Relaxed surfaces of Hf2Pd3Ni3 (P3m1)

Miller indices refer to the conventional cell with roughly a = 5.4 Å, c = 8.8 Å. A slab's termination, or an adsorbate's site, needn't be the most stable one. Unless it was free, the lattice is the bulk crystal's, which may come from another functional.

A (0001) slab (4 Hf, 6 Ni and 6 Pd atoms), relaxed in RPBE with the first 8 atoms held:
16
Lattice="5.5669 0 0 -2.7835 4.8211 0 0 0 21.5951" pbc="T T F"
Ni -1.355 2.432 9.732
Ni 1.355 2.432 9.732
Ni 0 4.779 9.732
Hf 0 0 9.807
Hf 2.783 1.607 11.8
Ni 0 1.719 11.849
Ni -1.295 3.962 11.849
Ni 1.295 3.962 11.849
Pd 1.39 0.803 7.54
Pd 4.177 0.803 7.54
Pd 2.783 3.216 7.54
Hf 0 3.214 7.618
Hf 0 0 13.814
Pd 2.783 0.01 14.081
Pd 1.4 2.406 14.081
Pd 4.167 2.406 14.081

A (0001) slab (4 Hf, 6 Ni and 6 Pd atoms), relaxed in RPBE with the first 8 atoms held:
16
Lattice="5.5669 0 0 -2.7835 4.8211 0 0 0 21.5951" pbc="T T F"
Pd 1.39 0.803 6.29
Pd 4.177 0.803 6.29
Pd 2.783 3.216 6.29
Hf 0 3.214 6.368
Ni -1.355 2.432 8.482
Ni 1.355 2.432 8.482
Ni 0 4.779 8.482
Hf 0 0 8.557
Ni 0 1.727 10.578
Ni -1.288 3.958 10.578
Ni 1.288 3.958 10.578
Hf 2.783 1.607 10.654
Hf 0 0 12.537
Pd 2.783 0.003 12.873
Pd 1.394 2.409 12.873
Pd 4.173 2.409 12.873

A (0001) slab with C added as an adsorbate (1 C, 12 Hf, 18 Ni and 18 Pd atoms), relaxed in RPBE with the first 24 atoms held:
49
Lattice="0 9.6422 0 -8.3504 4.8211 0 0 0 21.5951" pbc="T T F"
Pd -4.167 2.406 6.264
Pd -1.4 2.406 6.264
Pd -5.567 4.831 6.264
Pd 0 4.831 6.264
Pd -6.95 7.227 6.264
Pd -4.183 7.227 6.264
Pd -1.383 7.227 6.264
Pd -2.783 9.652 6.264
Pd -6.967 12.048 6.264
Hf 0 0 6.531
Hf -2.783 4.821 6.531
Hf -5.567 9.642 6.531
Hf -2.783 1.607 8.545
Ni 0 1.719 8.496
Ni -6.862 3.962 8.496
Ni -4.272 3.962 8.496
Ni -1.295 3.962 8.496
Hf -5.567 6.428 8.545
Hf 0 6.428 8.545
Ni -2.783 6.54 8.496
Ni -7.056 8.783 8.496
Ni -4.078 8.783 8.496
Ni -1.489 8.783 8.496
Ni -5.567 11.361 8.496
Hf -2.783 4.821 10.496
Hf 0 0 10.552
Ni -4.211 2.464 10.648
Ni -1.356 2.464 10.648
Ni -5.538 4.764 10.648
Ni -0.028 4.763 10.648
Ni -4.111 7.236 10.648
Ni -1.456 7.236 10.648
Ni -7.004 7.258 10.634
Hf -5.567 9.642 10.552
Ni -2.783 9.589 10.634
Ni -6.913 12.079 10.634
Pd -1.383 0.809 12.837
Pd -6.958 5.614 12.837
Hf -8.278 7.993 12.751
Pd -5.558 8.04 12.837
Pd -0.009 8.04 12.836
Hf -2.783 8.119 12.751
Pd -6.959 10.435 12.837
Pd -4.184 10.451 12.836
Hf -5.639 12.814 12.751
Pd -2.784 3.154 12.879
Pd -4.226 5.654 12.88
Pd -1.34 5.654 12.879
C -2.783 4.821 13.87

A (0001) slab with C added as an adsorbate (1 C, 12 Hf, 18 Ni and 18 Pd atoms), relaxed in RPBE with the first 24 atoms held:
49
Lattice="0 9.6422 0 -8.3504 4.8211 0 0 0 21.5951" pbc="T T F"
Pd -4.167 2.406 6.264
Pd -1.4 2.406 6.264
Pd -5.567 4.831 6.264
Pd 0 4.831 6.264
Pd -6.95 7.227 6.264
Pd -4.183 7.227 6.264
Pd -1.383 7.227 6.264
Pd -2.783 9.652 6.264
Pd -6.967 12.048 6.264
Hf 0 0 6.531
Hf -2.783 4.821 6.531
Hf -5.567 9.642 6.531
Hf -2.783 1.607 8.545
Ni 0 1.719 8.496
Ni -6.862 3.962 8.496
Ni -4.272 3.962 8.496
Ni -1.295 3.962 8.496
Hf -5.567 6.428 8.545
Hf 0 6.428 8.545
Ni -2.783 6.54 8.496
Ni -7.056 8.783 8.496
Ni -4.078 8.783 8.496
Ni -1.489 8.783 8.496
Ni -5.567 11.361 8.496
Hf -2.783 4.803 10.525
Ni -4.222 2.439 10.625
Ni -1.345 2.439 10.625
Ni -5.559 4.769 10.624
Ni -0.008 4.769 10.624
Ni -7.018 7.26 10.617
Hf -5.569 9.631 10.552
Ni -2.784 9.588 10.618
Ni -6.899 12.081 10.617
Hf -8.349 14.452 10.552
Ni -4.115 7.24 10.657
Ni -1.452 7.24 10.657
Hf -8.322 8.049 12.749
Hf -5.596 12.87 12.748
Pd -1.379 0.851 12.816
Pd -2.784 3.234 12.809
Pd -6.965 5.64 12.811
Pd -5.573 8.053 12.821
Pd -6.952 10.461 12.811
Pd -4.188 10.493 12.816
Pd -8.345 12.875 12.821
Pd -4.232 5.633 12.878
Pd -1.335 5.634 12.878
Hf -2.784 8.165 12.888
C -2.783 6.258 14.016

A (0001) slab with O added as an adsorbate (12 Hf, 18 Ni, 1 O and 18 Pd atoms), relaxed in RPBE with the first 24 atoms held:
49
Lattice="0 9.6422 0 -8.3504 4.8211 0 0 0 21.5951" pbc="T T F"
Pd -4.167 2.406 6.264
Pd -1.4 2.406 6.264
Pd -5.567 4.831 6.264
Pd 0 4.831 6.264
Pd -6.95 7.227 6.264
Pd -4.183 7.227 6.264
Pd -1.383 7.227 6.264
Pd -2.783 9.652 6.264
Pd -6.967 12.048 6.264
Hf 0 0 6.531
Hf -2.783 4.821 6.531
Hf -5.567 9.642 6.531
Hf -2.783 1.607 8.545
Ni 0 1.719 8.496
Ni -6.862 3.962 8.496
Ni -4.272 3.962 8.496
Ni -1.295 3.962 8.496
Hf -5.567 6.428 8.545
Hf 0 6.428 8.545
Ni -2.783 6.54 8.496
Ni -7.056 8.783 8.496
Ni -4.078 8.783 8.496
Ni -1.489 8.783 8.496
Ni -5.567 11.361 8.496
Hf -2.783 4.822 10.539
Hf -5.565 9.633 10.541
Hf -0.002 9.633 10.541
Ni -1.339 2.44 10.617
Ni -5.539 4.784 10.643
Ni -0.028 4.784 10.643
Ni -7.021 7.258 10.612
Ni -4.117 7.256 10.628
Ni -1.45 7.256 10.628
Ni -2.783 9.624 10.604
Ni -6.897 12.08 10.612
Ni -4.228 12.082 10.617
Hf -8.342 8.031 12.737
Hf -5.575 12.852 12.737
Pd -1.384 0.805 12.808
Pd -2.783 3.165 12.778
Pd -6.97 5.624 12.799
Pd -4.215 5.558 12.825
Pd -1.352 5.558 12.825
Pd -5.583 8.027 12.781
Pd -6.948 10.445 12.799
Pd -4.183 10.447 12.808
Pd -8.334 12.848 12.781
Hf -2.783 8.042 12.945
O -2.783 6.633 14.241

A (0001) slab with O added as an adsorbate (12 Hf, 18 Ni, 1 O and 18 Pd atoms), relaxed in RPBE with the first 24 atoms held:
49
Lattice="0 9.6422 0 -8.3504 4.8211 0 0 0 21.5951" pbc="T T F"
Pd -1.39 0.803 6.29
Pd -2.783 3.216 6.29
Pd -6.96 5.624 6.29
Pd -4.173 5.624 6.29
Pd -1.393 5.624 6.29
Pd -5.567 8.037 6.29
Pd 0 8.037 6.29
Pd -6.957 10.445 6.29
Pd -4.177 10.445 6.29
Hf -5.567 3.214 6.368
Hf 0 3.214 6.368
Hf -2.783 8.035 6.368
Ni -4.212 2.432 8.482
Ni -1.355 2.432 8.482
Ni -5.567 4.779 8.482
Ni 0 4.779 8.482
Ni -6.995 7.253 8.482
Ni -4.138 7.253 8.482
Ni -1.428 7.253 8.482
Ni -2.783 9.6 8.482
Ni -6.922 12.074 8.482
Hf 0 0 8.557
Hf -2.783 4.821 8.557
Hf -5.567 9.642 8.557
Hf -2.784 1.607 10.623
Ni -0.005 1.662 10.596
Ni -1.266 3.912 10.59
Ni -6.873 3.968 10.565
Ni -4.305 3.965 10.564
Hf -5.579 6.43 10.642
Hf -0.008 6.438 10.642
Ni -2.78 6.569 10.562
Ni -7.079 8.765 10.562
Ni -4.021 8.782 10.59
Ni -1.441 8.815 10.596
Ni -5.587 11.388 10.564
Hf -2.793 4.845 12.507
Hf -5.592 9.638 12.507
Hf -0.013 0.007 12.8
Pd -4.231 2.443 12.812
Pd -1.42 7.222 12.843
Pd -6.965 7.261 12.843
Pd -1.44 2.496 12.853
Pd -5.572 4.839 12.869
Pd -0.007 4.842 12.853
Pd -4.197 7.227 12.853
Pd -2.881 9.641 12.853
Pd -6.977 12.049 12.869
O -1.183 0.683 14.174

A (0001) slab with O added as an adsorbate (12 Hf, 18 Ni, 1 O and 18 Pd atoms), relaxed in RPBE with the first 24 atoms held:
49
Lattice="0 9.6422 0 -8.3504 4.8211 0 0 0 21.5951" pbc="T T F"
Pd -4.167 2.406 6.264
Pd -1.4 2.406 6.264
Pd -5.567 4.831 6.264
Pd 0 4.831 6.264
Pd -6.95 7.227 6.264
Pd -4.183 7.227 6.264
Pd -1.383 7.227 6.264
Pd -2.783 9.652 6.264
Pd -6.967 12.048 6.264
Hf 0 0 6.531
Hf -2.783 4.821 6.531
Hf -5.567 9.642 6.531
Hf -2.783 1.607 8.545
Ni 0 1.719 8.496
Ni -6.862 3.962 8.496
Ni -4.272 3.962 8.496
Ni -1.295 3.962 8.496
Hf -5.567 6.428 8.545
Hf 0 6.428 8.545
Ni -2.783 6.54 8.496
Ni -7.056 8.783 8.496
Ni -4.078 8.783 8.496
Ni -1.489 8.783 8.496
Ni -5.567 11.361 8.496
Hf 0 0.009 10.526
Hf -2.775 4.816 10.526
Hf -5.575 9.638 10.526
Ni -1.353 2.433 10.621
Ni -5.56 4.757 10.621
Ni 0 4.776 10.621
Ni -6.997 7.254 10.621
Ni -4.116 7.258 10.621
Ni -1.444 7.27 10.621
Ni -2.79 9.578 10.621
Ni -6.906 12.091 10.621
Ni -4.234 12.079 10.621
Hf -5.567 3.214 12.743
Hf -2.783 8.035 12.743
Pd -2.803 3.21 12.775
Pd -6.945 5.61 12.775
Pd -4.177 5.625 12.786
Pd -1.398 5.644 12.775
Pd -5.547 8.031 12.775
Pd 0 8.033 12.786
Pd -4.174 10.447 12.786
Pd -1.406 10.431 12.775
Pd -6.953 10.465 12.775
Hf 0 3.214 13.243
O 0 3.214 15.035
